Relaxed structures from a DFT study of an O vacancy holding one H in amorphous Ga-Zn oxide (Ga:Zn = 5:1)

They can include metastable forms and reference structures, such as a clean host or a free molecule. Learned potentials proposed many of the starting structures, and made any amorphous part.

A periodic cell (Ga60HO101Zn12, charge +1), relaxed in r2SCAN:
174
Lattice="12.8622 0 0 0 12.8622 0 0 0 12.8622" pbc="T T T"
Ga 4.384 1.619 0.026
Ga 4.998 7.695 0.028
O 12.24 6.567 0.116
O 9.592 8.318 0.064
O 2.64 2.182 0.156
O 10.584 1.119 0.318
O 2.1 5.705 0.406
O 6.695 8.337 0.436
Ga 2.526 9.884 0.546
O 7.813 1.156 0.56
O 7.994 5.594 0.585
O 4.951 5.963 0.676
O 1.066 8.731 0.816
Ga 8.204 7.351 0.887
Ga 9.848 9.968 0.96
O 5.721 11.054 0.962
O 3.838 8.683 1.06
O 0.487 0.292 1.171
O 2.821 11.521 1.344
O 10.492 4.683 1.403
O 0.359 3.903 1.497
Ga 12.185 5.44 1.637
Ga 3.475 5.545 1.635
Ga 11.63 0.701 1.758
O 4.571 1.083 1.84
Ga 6.665 9.706 1.761
O 8.331 10.532 1.83
Zn 4.613 12.052 2.147
Ga 7.485 1.802 2.232
Zn 12.643 8.437 2.219
O 10.962 9.376 2.295
O 3.271 3.844 2.448
O 6.184 3.122 2.538
O 10.818 12.12 2.459
Ga 1.669 12.448 2.499
O 8.475 7.824 2.632
Ga 1.488 3.25 2.747
Ga 10.319 3.469 2.793
Ga 4.511 2.544 2.94
O 8.554 3.16 2.975
O 12.659 6.61 2.974
Zn 4.08 8.294 3.019
O 11.411 2.007 3.076
O 3.17 6.551 3.143
O 0.657 11.029 3.105
Zn 9.005 11.857 3.133
O 5.928 8.807 3.179
O 1.71 1.512 3.273
O 7.675 0.361 3.357
O 5.933 5.941 3.364
Ga 7.172 4.414 3.566
Ga 11.697 10.904 3.616
Ga 7.055 7.424 3.921
Ga 9.583 8.773 3.869
O 5.416 11.677 3.962
O 2.794 12.26 4.134
O 3.159 9.562 4.172
O 1.154 4.286 4.297
O 10.832 4.423 4.296
O 12.633 9.094 4.255
O 8.171 5.739 4.391
O 9.984 10.543 4.359
Ga 2.188 5.837 4.514
Ga 1.4 9.893 4.458
O 4.244 2.07 4.749
Ga 2.701 1.093 4.798
Ga 12.421 7.308 4.848
O 10.559 7.439 4.755
Ga 6.767 12.551 4.815
Zn 11.281 1.259 4.932
Ga 4.014 11.017 4.897
Ga 5.167 5.628 5.047
O 8.07 8.559 5.027
O 6.103 4.042 5.123
Ga 9.804 5.8 5.077
O 12.086 12.314 5.053
Ga 12.402 4.203 5.255
O 1.436 7.317 5.253
O 9.626 0.665 5.685
O 3.481 5.251 5.743
O 5.615 7.229 5.765
O 7.793 11.405 5.803
O 6.52 0.99 6.139
Ga 5.609 2.617 6.106
O 12.35 2.596 6.109
O 12.351 5.798 6.087
Zn 9.846 11.62 6.055
H 5.631 9.673 6.199
Ga 7.192 9.684 6.168
O 1.312 10.592 6.221
O 1.712 0.904 6.319
Ga 0.528 12.298 6.313
O 3.921 11.323 6.702
Ga 8.319 1.261 6.797
O 7.955 3.032 6.921
O 9.921 5.537 6.913
O 3.046 8.551 7.022
Ga 1.427 7.605 7.133
O 12.469 8.057 7.144
Ga 4.671 7.703 7.242
O 10.64 10.32 7.207
Ga 0.887 2.284 7.265
O 4.759 3.295 7.6
Ga 3.398 4.846 7.59
Ga 11.374 6.602 7.641
Ga 9.046 4.166 7.743
Zn 12.45 10.057 7.747
Ga 2.583 10.233 7.687
O 7.819 9.104 7.842
O 2.056 3.578 7.909
O 0.019 12.102 8.033
O 1.975 6.205 8.18
Ga 4.944 11.744 8.201
O 4.661 6.09 8.271
Ga 9.568 9.389 8.294
O 8.826 0.448 8.393
O 4.492 0.524 8.747
O 10.063 7.641 8.727
O 6.58 11.208 8.707
O 5.087 8.58 8.846
O 1.19 9.425 8.754
O 10.194 3.209 8.853
O 0.643 1.758 9.004
O 8.136 5.218 9.004
Ga 4.878 2.263 9.145
O 12.13 5.748 9.114
O 3.547 10.857 9.203
Ga 6.686 9.431 9.384
Ga 9.833 1.516 9.472
Ga 1.009 6.027 9.729
Ga 8.745 6.827 9.74
Zn 8.073 12.019 9.661
Ga 0.113 12.855 9.731
Ga 1.833 2.976 9.757
O 9.404 10.439 9.835
O 6.566 2.479 9.872
Ga 5.384 6.839 9.904
Zn 11.094 4.516 10.047
Ga 7.049 4.24 10.098
O 7.197 7.719 10.133
Zn 3.39 0.142 10.346
O 11.333 0.81 10.331
O 3.458 2.379 10.301
Ga 3.951 9.491 10.486
O 12.536 11.105 10.473
Ga 0.735 9.454 10.577
O 1.388 4.504 10.665
O 5.785 5.301 10.813
O 1.14 7.489 10.87
O 1.593 0.02 10.962
O 5.627 10.115 10.987
Ga 10.857 10.555 10.953
O 8.898 1.316 11.067
O 9.841 6.173 11.189
O 4.302 7.723 11.172
O 11.737 8.895 11.184
O 2.388 9.868 11.52
O 7.634 12.029 11.571
O 10.781 3.735 11.711
O 8.014 3.822 11.66
O 4.702 0.097 11.842
Ga 11.387 2.023 11.801
Ga 7.296 2.079 11.771
O 0.299 2.334 11.896
Ga 10.948 7.466 11.976
Ga 5.946 11.575 12.082
Ga 9.08 0.028 12.491
Ga 1.348 0.967 12.516
O 10.176 11.273 12.535
O 5.736 2.795 12.553
Zn 1.423 3.892 12.589
Ga 9.417 4.718 12.564
Ga 1.18 7.162 12.683
Zn 6.223 4.73 12.767

A periodic cell (Ga60HO101Zn12, charge +1), relaxed in HSE06:
174
Lattice="12.8622 0 0 0 12.8622 0 0 0 12.8622" pbc="T T T"
Ga 4.383 1.619 0.028
Ga 5.002 7.694 0.041
O 2.64 2.179 0.128
O 12.238 6.57 0.106
O 9.604 8.327 0.066
O 10.592 1.103 0.313
O 2.109 5.71 0.385
O 6.701 8.336 0.435
Ga 2.53 9.877 0.55
O 7.828 1.172 0.571
O 8.008 5.61 0.569
O 4.954 5.965 0.688
O 1.079 8.72 0.812
Ga 8.216 7.361 0.876
Ga 9.849 9.971 0.964
O 5.739 11.063 0.958
O 3.851 8.692 1.066
O 0.491 0.294 1.177
O 10.498 4.667 1.393
O 2.819 11.504 1.363
O 0.375 3.921 1.501
Ga 12.18 5.438 1.62
Ga 3.469 5.544 1.625
Ga 11.63 0.699 1.756
O 4.551 1.087 1.838
Ga 6.664 9.704 1.752
O 8.333 10.512 1.842
Zn 4.62 12.053 2.141
Ga 7.498 1.798 2.247
Zn 12.648 8.446 2.21
O 10.971 9.39 2.292
O 3.272 3.842 2.438
O 10.819 12.123 2.462
Ga 1.669 12.444 2.5
O 6.191 3.099 2.581
O 8.497 7.814 2.623
Ga 1.492 3.254 2.746
Ga 10.32 3.473 2.795
Ga 4.505 2.541 2.936
O 8.558 3.161 2.98
O 12.641 6.611 2.95
Zn 4.078 8.299 3.03
O 11.398 2.003 3.068
O 3.17 6.545 3.131
O 0.652 11.035 3.112
Zn 9.007 11.845 3.133
O 5.939 8.792 3.164
O 1.715 1.517 3.267
O 7.678 0.35 3.359
O 5.947 5.935 3.401
Ga 7.178 4.4 3.597
Ga 11.696 10.907 3.612
Ga 7.08 7.415 3.89
Ga 9.59 8.768 3.868
O 5.399 11.694 3.975
O 2.779 12.261 4.145
O 12.657 9.079 4.243
O 3.154 9.568 4.187
O 1.162 4.287 4.296
O 10.842 4.427 4.29
O 8.189 5.732 4.388
O 9.995 10.532 4.358
Ga 2.222 5.817 4.509
Ga 1.397 9.914 4.463
O 4.23 2.072 4.744
O 10.568 7.439 4.747
Ga 2.688 1.095 4.794
Ga 12.43 7.289 4.804
Ga 6.769 12.546 4.815
Zn 11.279 1.256 4.933
Ga 4.005 11.023 4.908
O 8.069 8.549 5.011
Ga 5.207 5.636 5.091
Ga 9.817 5.802 5.078
O 12.092 12.314 5.054
O 6.12 4.041 5.154
Ga 12.409 4.21 5.25
O 1.437 7.276 5.241
O 9.629 0.656 5.698
O 3.506 5.246 5.745
O 5.609 7.236 5.813
O 7.789 11.388 5.786
O 6.531 0.999 6.122
Ga 5.587 2.603 6.091
O 12.355 2.608 6.103
O 12.336 5.807 6.071
Zn 9.839 11.608 6.055
H 5.626 9.684 6.186
Ga 7.189 9.667 6.156
O 1.305 10.597 6.228
O 1.699 0.909 6.311
Ga 0.523 12.3 6.321
O 3.909 11.303 6.714
Ga 8.324 1.269 6.794
O 7.985 3.036 6.916
O 9.925 5.544 6.913
O 3.018 8.531 7.043
Ga 1.417 7.561 7.102
O 12.485 8.05 7.165
O 10.634 10.319 7.224
Ga 0.879 2.283 7.263
Ga 4.64 7.687 7.268
O 4.759 3.276 7.594
Ga 3.4 4.833 7.587
Ga 11.374 6.611 7.64
Ga 9.056 4.173 7.742
Zn 12.448 10.056 7.742
Ga 2.567 10.215 7.7
O 7.817 9.108 7.835
O 2.063 3.568 7.891
O 0.005 12.12 8.034
O 1.965 6.184 8.171
Ga 4.928 11.724 8.212
O 4.64 6.078 8.295
Ga 9.559 9.389 8.302
O 8.809 0.468 8.4
O 10.054 7.643 8.724
O 6.566 11.19 8.703
O 4.506 0.508 8.758
O 10.198 3.208 8.844
O 1.172 9.468 8.777
O 5.076 8.567 8.857
O 0.644 1.771 9.001
O 8.145 5.211 9.012
Ga 4.891 2.25 9.136
O 12.128 5.756 9.111
O 3.546 10.833 9.205
Ga 6.675 9.418 9.369
Ga 9.826 1.524 9.472
Zn 8.06 12.013 9.646
Ga 0.102 0.003 9.731
Ga 1.845 2.983 9.733
Ga 1.006 6.031 9.724
Ga 8.745 6.824 9.736
O 9.403 10.443 9.838
O 6.562 2.486 9.883
Ga 5.381 6.837 9.915
Zn 11.107 4.501 10.031
Ga 7.053 4.239 10.102
O 7.195 7.715 10.115
O 11.331 0.835 10.322
O 3.462 2.38 10.275
Zn 3.386 0.169 10.356
Ga 3.955 9.492 10.499
O 12.524 11.126 10.498
O 1.383 4.498 10.646
Ga 0.73 9.477 10.587
O 5.794 5.303 10.813
O 1.135 7.49 10.864
O 1.581 0.041 10.958
O 5.629 10.12 10.986
Ga 10.851 10.563 10.959
O 8.912 1.343 11.078
O 9.839 6.191 11.189
O 4.315 7.729 11.186
O 11.738 8.909 11.19
O 2.389 9.865 11.529
O 7.613 12.083 11.556
O 10.769 3.74 11.7
O 8.006 3.83 11.667
Ga 11.368 2.028 11.802
Ga 7.303 2.087 11.783
O 4.69 0.093 11.854
O 0.274 2.338 11.928
Ga 10.951 7.475 11.969
Ga 5.944 11.581 12.075
Ga 9.075 0.042 12.486
Ga 1.332 0.976 12.515
O 10.145 11.272 12.532
O 5.74 2.789 12.565
Zn 1.427 3.89 12.577
Ga 9.419 4.727 12.552
Ga 1.177 7.159 12.671
Zn 6.225 4.737 12.76

A periodic cell (Ga60HO101Zn12, net moment 1 μB), relaxed in r2SCAN:
174
Lattice="12.8622 0 0 0 12.8622 0 0 0 12.8622" pbc="T T T"
Ga 4.425 1.656 0.001
Zn 6.36 4.846 0.028
O 12.325 6.562 0.033
O 2.66 2.138 0.117
O 9.704 8.381 0.103
O 2.231 5.615 0.157
O 10.493 1.175 0.266
Ga 5.029 7.719 0.264
O 6.764 8.372 0.395
O 7.745 1.212 0.469
O 8.125 5.675 0.583
Ga 2.571 9.87 0.604
O 1.177 8.641 0.79
Ga 8.3 7.434 0.879
O 5.761 11.191 0.928
O 0.433 0.279 1.039
O 5.09 5.988 0.983
Ga 9.953 10.061 0.96
O 3.959 8.835 1.249
O 2.836 11.592 1.244
O 10.54 4.664 1.331
O 0.405 3.983 1.426
Ga 3.427 5.471 1.551
Ga 12.208 5.506 1.603
Ga 6.708 9.822 1.643
Ga 11.594 0.685 1.652
O 4.759 1.107 1.786
O 8.394 10.569 1.777
Ga 7.399 1.727 2.172
Zn 12.794 8.546 2.248
Zn 4.557 12.044 2.165
O 11.012 9.387 2.315
O 3.27 3.788 2.386
O 10.808 12.113 2.401
Ga 1.583 12.428 2.366
O 6.25 3.132 2.708
Ga 1.463 3.204 2.67
Ga 10.36 3.444 2.706
O 8.523 7.831 2.663
O 0.597 10.907 2.764
Ga 4.517 2.535 2.902
O 12.643 6.684 2.926
O 11.487 2.006 2.98
O 2.999 6.496 2.981
O 1.756 1.465 3.133
O 8.653 2.912 3.054
O 6.027 8.962 3.076
Zn 9.015 11.889 3.127
Zn 4.158 8.124 3.187
O 7.589 0.278 3.286
Ga 11.724 10.884 3.571
Ga 7.07 7.585 3.884
Ga 9.641 8.808 3.856
Ga 7.421 4.008 3.965
O 5.173 11.891 4.032
O 2.444 12.071 4.082
O 1.069 4.238 4.185
O 10.77 4.458 4.204
O 3.215 9.524 4.173
O 8.061 5.689 4.25
O 12.784 9.199 4.281
O 9.967 10.578 4.336
Ga 2.216 5.717 4.441
O 5.454 6.88 4.384
Ga 1.541 10.236 4.353
Ga 2.628 0.902 4.698
O 4.158 1.933 4.654
O 10.604 7.464 4.688
Zn 11.306 1.217 4.829
Ga 12.509 7.391 4.809
Ga 6.681 12.563 4.785
O 12.21 12.314 4.895
Ga 9.749 5.862 4.956
O 8.122 8.504 5.117
Ga 4.456 10.538 5.06
O 6.032 4.009 5.191
Ga 12.345 4.222 5.173
O 1.532 7.235 5.166
H 5.685 9.602 5.441
Ga 5.119 5.567 5.535
O 9.636 0.58 5.554
O 3.365 4.978 5.677
O 7.661 11.404 5.832
O 6.59 1.124 6.005
Ga 5.348 2.501 6.011
O 12.286 2.599 6.017
O 12.351 5.819 5.991
Zn 9.78 11.583 6.074
O 1.338 10.646 6.244
O 1.691 0.926 6.272
Ga 7.331 9.654 6.308
Ga 0.508 12.32 6.3
O 8.354 3.212 6.463
Ga 8.397 1.402 6.617
O 4.019 11.339 6.708
O 9.885 5.68 6.798
Ga 1.535 7.664 6.963
O 12.581 8.109 6.966
O 3.156 8.654 6.994
O 10.602 10.252 7.123
Ga 0.836 2.324 7.179
O 4.993 6.105 7.298
O 4.652 3.213 7.515
Ga 11.41 6.699 7.487
Ga 4.717 7.876 7.543
O 6.29 8.796 7.57
Zn 12.424 10.047 7.644
Ga 9.109 4.284 7.683
Ga 3.382 4.9 7.679
Ga 2.596 10.315 7.688
O 1.914 3.673 7.818
O 12.718 12.162 7.97
O 2.066 6.368 8.116
Ga 5.013 11.722 8.235
O 8.711 0.642 8.284
Ga 9.43 9.468 8.326
O 10.188 7.744 8.556
O 1.169 9.549 8.735
O 4.713 0.534 8.808
O 10.197 3.293 8.809
O 6.628 11.074 8.77
O 0.606 1.798 8.932
O 8.163 5.357 8.954
O 12.15 5.83 8.956
Ga 4.838 2.37 9.138
O 3.647 10.756 9.207
Ga 9.779 1.603 9.412
O 4.735 8.086 9.41
O 3.777 4.98 9.533
Ga 6.445 9.312 9.481
Ga 1.82 3.076 9.632
Ga 1.024 6.074 9.6
Zn 8.092 12.072 9.579
Ga 0.086 0.06 9.657
Ga 8.938 6.925 9.652
O 9.607 10.787 9.653
O 8.016 8.478 9.813
O 6.487 2.792 9.862
Zn 11.372 4.465 9.953
Ga 7.033 4.528 10.144
O 3.354 2.297 10.214
Zn 3.425 0.207 10.294
O 11.269 0.875 10.272
Ga 4.497 6.391 10.366
O 1.021 4.474 10.546
Ga 0.717 9.547 10.549
O 12.582 11.223 10.508
Ga 3.827 9.366 10.614
O 1.154 7.519 10.771
O 1.619 0.042 10.852
Ga 10.896 10.682 10.911
O 8.766 1.331 10.964
O 6.107 5.808 11.039
O 11.757 8.991 11.149
O 5.515 10.008 11.078
O 9.91 6.278 11.161
O 7.639 11.942 11.513
O 10.803 3.765 11.595
O 8.043 3.929 11.632
O 2.329 9.925 11.562
Ga 7.26 2.226 11.702
O 3.905 7.603 11.666
O 4.773 0.178 11.769
Ga 11.363 2.042 11.76
O 0.271 2.295 11.907
Ga 11.036 7.54 11.967
Ga 5.928 11.595 12.018
Ga 9.001 0.054 12.41
Ga 1.377 0.938 12.425
Zn 1.338 3.88 12.484
Ga 9.499 4.8 12.471
O 10.195 11.348 12.503
O 5.723 2.936 12.562
Ga 1.297 7.135 12.57

A periodic cell (Ga60HO101Zn12, net moment 1 μB), relaxed in HSE06:
174
Lattice="12.8622 0 0 0 12.8622 0 0 0 12.8622" pbc="T T T"
Zn 6.365 4.848 0.014
O 12.314 6.573 0.039
O 2.66 2.146 0.083
O 9.706 8.389 0.117
O 2.223 5.628 0.155
O 10.498 1.158 0.273
Ga 5.029 7.712 0.262
O 6.762 8.363 0.401
O 7.757 1.216 0.479
O 8.136 5.68 0.585
Ga 2.571 9.859 0.601
O 1.174 8.641 0.79
Ga 8.303 7.435 0.883
O 5.766 11.181 0.916
O 5.079 5.98 0.963
Ga 9.947 10.065 0.968
O 0.439 0.279 1.056
O 3.952 8.818 1.242
O 10.549 4.654 1.325
O 2.831 11.568 1.263
O 0.419 4.003 1.44
Ga 3.421 5.472 1.542
Ga 12.205 5.509 1.601
Ga 6.707 9.815 1.637
Ga 11.596 0.68 1.66
O 4.723 1.107 1.78
O 8.387 10.565 1.78
Ga 7.422 1.728 2.181
Zn 12.788 8.553 2.249
Zn 4.565 12.042 2.154
O 11.006 9.397 2.32
O 3.274 3.788 2.377
O 10.809 12.112 2.411
Ga 1.587 12.419 2.374
O 6.248 3.115 2.699
Ga 1.471 3.213 2.676
Ga 10.362 3.447 2.706
O 8.514 7.843 2.664
O 0.591 10.913 2.786
Ga 4.513 2.531 2.896
O 12.626 6.69 2.92
O 11.466 1.999 2.982
O 8.649 2.935 3.042
O 3.011 6.485 2.982
O 1.762 1.477 3.134
O 6.021 8.964 3.068
Zn 9.014 11.876 3.128
Zn 4.149 8.133 3.19
O 7.599 0.283 3.296
Ga 11.72 10.887 3.58
Ga 7.406 4.033 3.922
Ga 7.064 7.605 3.885
Ga 9.641 8.804 3.859
O 5.173 11.895 4.036
O 2.436 12.084 4.088
O 1.074 4.245 4.187
O 10.773 4.456 4.204
O 8.071 5.69 4.24
O 3.208 9.534 4.181
O 12.785 9.194 4.281
O 9.97 10.571 4.342
Ga 2.227 5.713 4.439
O 5.467 6.873 4.379
Ga 1.534 10.238 4.361
Ga 2.629 0.914 4.694
O 4.163 1.94 4.651
O 10.598 7.457 4.684
Zn 11.303 1.217 4.845
Ga 12.502 7.385 4.796
Ga 6.679 12.566 4.786
O 12.205 12.312 4.911
Ga 9.751 5.855 4.961
O 8.119 8.511 5.114
Ga 4.454 10.544 5.062
O 6.043 4.014 5.173
Ga 12.349 4.227 5.169
O 1.522 7.22 5.157
H 5.668 9.585 5.43
Ga 5.131 5.567 5.532
O 9.638 0.586 5.588
O 3.379 4.986 5.673
O 7.652 11.399 5.822
O 6.59 1.121 6.006
Ga 5.365 2.51 5.999
O 12.298 2.61 6.017
O 12.339 5.824 5.982
Zn 9.777 11.578 6.077
O 1.334 10.649 6.246
O 1.688 0.933 6.261
Ga 7.341 9.655 6.314
Ga 0.517 12.324 6.303
O 8.325 3.197 6.529
Ga 8.39 1.395 6.641
O 4.011 11.32 6.716
O 9.891 5.667 6.799
Ga 1.527 7.645 6.946
O 12.583 8.101 6.968
O 3.139 8.637 7.002
Ga 0.841 2.323 7.178
O 10.598 10.266 7.155
O 4.991 6.111 7.289
O 4.679 3.211 7.51
Ga 11.415 6.694 7.489
Ga 4.712 7.879 7.537
O 6.276 8.805 7.551
Zn 12.427 10.045 7.638
Ga 9.125 4.276 7.697
Ga 3.386 4.907 7.67
Ga 2.587 10.297 7.69
O 1.938 3.663 7.797
O 12.737 12.181 7.973
O 2.046 6.354 8.099
Ga 4.996 11.706 8.242
O 8.708 0.638 8.309
Ga 9.435 9.457 8.34
O 10.188 7.734 8.553
O 1.159 9.562 8.744
O 4.705 0.518 8.811
O 10.225 3.275 8.799
O 6.615 11.064 8.762
O 0.617 1.817 8.933
O 8.184 5.343 8.97
O 12.153 5.831 8.958
Ga 4.863 2.348 9.118
O 3.644 10.729 9.203
Ga 9.784 1.6 9.418
O 4.747 8.085 9.401
O 3.746 5.009 9.524
Ga 6.442 9.303 9.464
Ga 1.851 3.091 9.607
Ga 1.026 6.076 9.597
Zn 8.088 12.047 9.568
Ga 0.085 0.074 9.659
Ga 8.945 6.918 9.652
O 9.6 10.76 9.678
O 8.009 8.463 9.78
O 6.494 2.783 9.868
Zn 11.443 4.402 9.929
Ga 7.043 4.514 10.141
O 3.376 2.312 10.19
Zn 3.415 0.236 10.307
O 11.279 0.891 10.274
Ga 4.506 6.395 10.354
O 1.01 4.46 10.524
O 12.579 11.232 10.514
Ga 3.837 9.363 10.614
Ga 0.718 9.562 10.552
O 1.151 7.513 10.772
O 1.605 0.069 10.857
Ga 10.9 10.686 10.923
O 8.798 1.364 10.989
O 6.102 5.786 11.019
O 5.522 10.012 11.065
O 9.895 6.306 11.18
O 11.764 9.002 11.166
O 7.621 11.994 11.499
O 10.792 3.771 11.579
O 8.035 3.939 11.645
O 2.334 9.911 11.562
Ga 7.273 2.229 11.714
O 3.932 7.61 11.651
O 4.754 0.167 11.78
Ga 11.338 2.047 11.772
O 0.238 2.303 11.956
Ga 11.031 7.553 11.973
Ga 5.925 11.596 12.008
Ga 9 0.062 12.409
Ga 1.357 0.954 12.433
Zn 1.336 3.881 12.481
Ga 9.504 4.813 12.458
O 10.174 11.345 12.505
O 5.729 2.921 12.559
Ga 1.279 7.138 12.57
Ga 4.422 1.655 12.858

A periodic cell (Ga60HO101Zn12, charge -1), relaxed in r2SCAN:
174
Lattice="12.8622 0 0 0 12.8622 0 0 0 12.8622" pbc="T T T"
O 2.607 2.189 0.121
O 12.245 6.539 0.105
O 9.608 8.319 0.075
O 10.489 1.087 0.257
O 7.97 5.611 0.442
O 2.094 5.725 0.443
O 7.77 1.234 0.47
O 4.94 6.176 0.549
O 6.744 8.415 0.479
Ga 2.453 9.904 0.586
O 1.031 8.707 0.838
Ga 8.199 7.349 0.879
Ga 9.92 9.957 1.004
O 0.396 0.316 1.077
O 3.736 8.657 1.118
O 5.837 11.235 1.289
O 2.798 11.584 1.267
O 10.494 4.723 1.386
O 0.34 3.902 1.462
Ga 3.554 5.631 1.574
Ga 11.529 0.638 1.706
Ga 12.208 5.474 1.668
O 4.545 1.073 1.788
Ga 6.724 9.751 1.827
O 8.445 10.397 2.007
Ga 7.459 1.828 2.161
O 3.303 3.885 2.343
O 11.02 9.283 2.318
Zn 4.461 12.041 2.342
Zn 12.795 8.465 2.373
Ga 1.559 12.464 2.394
O 6.172 3.122 2.518
O 10.771 12.064 2.479
O 8.578 7.652 2.635
Ga 1.531 3.252 2.662
Ga 10.321 3.474 2.749
O 0.628 10.911 2.804
Ga 4.488 2.541 2.865
O 8.55 3.182 2.917
O 11.368 1.976 3.001
O 12.808 6.583 3.012
Zn 4.112 8.326 3.023
O 7.648 0.367 3.212
O 1.772 1.517 3.163
O 6.072 5.928 3.189
O 5.994 8.791 3.202
O 3.407 6.425 3.28
Zn 8.976 11.776 3.338
Ga 7.187 4.397 3.584
Ga 11.784 10.858 3.598
Ga 9.655 8.741 3.807
Ga 7.136 7.357 3.908
O 2.41 12.116 4.094
O 1.155 4.237 4.234
O 5.113 11.908 4.183
O 10.857 4.414 4.253
O 0.015 9.185 4.309
O 3.351 9.565 4.275
Ga 1.65 10.252 4.405
O 10.171 10.439 4.435
O 8.186 5.683 4.498
Ga 2.11 5.809 4.492
Ga 2.71 0.934 4.702
O 4.186 2.018 4.656
Ga 4.959 5.682 4.707
O 10.655 7.433 4.727
Ga 6.669 12.682 4.674
Zn 11.355 1.235 4.866
O 12.248 12.332 4.945
O 5.946 4.114 5.014
Ga 9.867 5.808 5.05
Ga 12.508 7.455 4.996
O 8.135 8.533 4.978
Ga 12.423 4.202 5.218
O 1.509 7.282 5.309
Ga 4.756 10.374 5.259
O 7.905 11.431 5.251
O 5.526 7.206 5.563
O 9.716 0.668 5.674
O 3.425 5.199 5.699
Ga 7.09 9.795 5.825
O 6.631 1.213 5.885
Ga 5.489 2.661 5.968
Zn 9.894 11.63 6.013
O 12.372 2.583 6.06
O 12.396 5.771 6.084
O 1.786 0.928 6.292
O 1.363 10.602 6.29
Ga 0.621 12.317 6.289
Ga 8.354 1.327 6.7
O 8.089 3.112 6.801
O 4.011 11.188 6.817
O 9.977 5.557 6.897
O 12.486 8.053 7.048
Ga 4.689 7.575 7.123
O 3.107 8.522 7.078
H 6.525 12.098 7.12
Ga 0.902 2.271 7.228
Ga 1.482 7.634 7.178
O 10.727 10.405 7.207
O 4.694 3.209 7.528
Ga 3.393 4.783 7.524
Ga 11.401 6.605 7.611
O 7.857 9.477 7.589
Ga 9.116 4.188 7.736
Zn 12.542 10.104 7.66
Ga 2.694 10.231 7.743
O 2.008 3.595 7.894
Ga 5.309 11.853 8.035
O 0.008 12.172 7.983
O 4.659 6.004 8.198
O 1.972 6.202 8.205
Ga 9.593 9.483 8.217
O 8.715 0.423 8.308
O 10.042 7.713 8.625
O 5.268 8.445 8.657
O 1.185 9.367 8.73
O 4.511 0.442 8.802
O 10.164 3.166 8.891
O 0.603 1.78 8.977
O 8.187 5.255 8.973
Ga 4.826 2.207 9.108
O 12.098 5.767 9.115
Ga 6.816 9.327 9.114
O 3.518 10.804 9.346
Ga 9.741 1.442 9.424
O 6.325 11.041 9.466
Ga 0.091 0.007 9.691
Ga 1.819 2.968 9.742
Ga 0.993 6.016 9.73
Ga 8.823 6.851 9.724
O 6.522 2.526 9.812
Ga 5.33 6.859 9.809
O 9.392 10.482 9.798
Zn 7.986 12.003 9.847
Ga 7.074 4.265 10.04
Zn 11.125 4.472 10.04
O 7.314 7.81 10.078
O 11.264 0.797 10.297
O 3.468 2.499 10.278
Zn 3.443 12.663 10.311
O 12.489 11.114 10.406
Ga 0.649 9.43 10.543
Ga 3.781 9.535 10.631
O 1.307 4.482 10.666
O 5.867 5.392 10.749
O 1.609 0.027 10.891
O 8.663 1.035 10.921
O 1.09 7.466 10.873
Ga 10.824 10.567 10.94
O 4.213 7.717 11.037
O 11.694 8.893 11.147
O 9.888 6.175 11.159
O 8.083 3.758 11.544
O 2.175 9.857 11.582
Ga 7.223 2.101 11.703
O 10.78 3.7 11.708
O 4.731 0.112 11.833
Ga 11.373 1.981 11.773
O 0.275 2.306 11.841
O 7.598 11.738 11.842
O 5.041 9.954 11.864
Ga 10.961 7.467 12.006
Ga 5.845 11.538 12.322
Ga 1.348 0.956 12.449
O 5.688 2.877 12.507
Ga 9.414 4.709 12.52
Ga 8.973 12.82 12.524
Zn 1.391 3.897 12.576
O 10.206 11.251 12.56
Zn 6.143 4.843 12.706
Ga 1.172 7.171 12.69
Ga 4.362 1.639 12.845
Ga 5.003 8.022 12.767
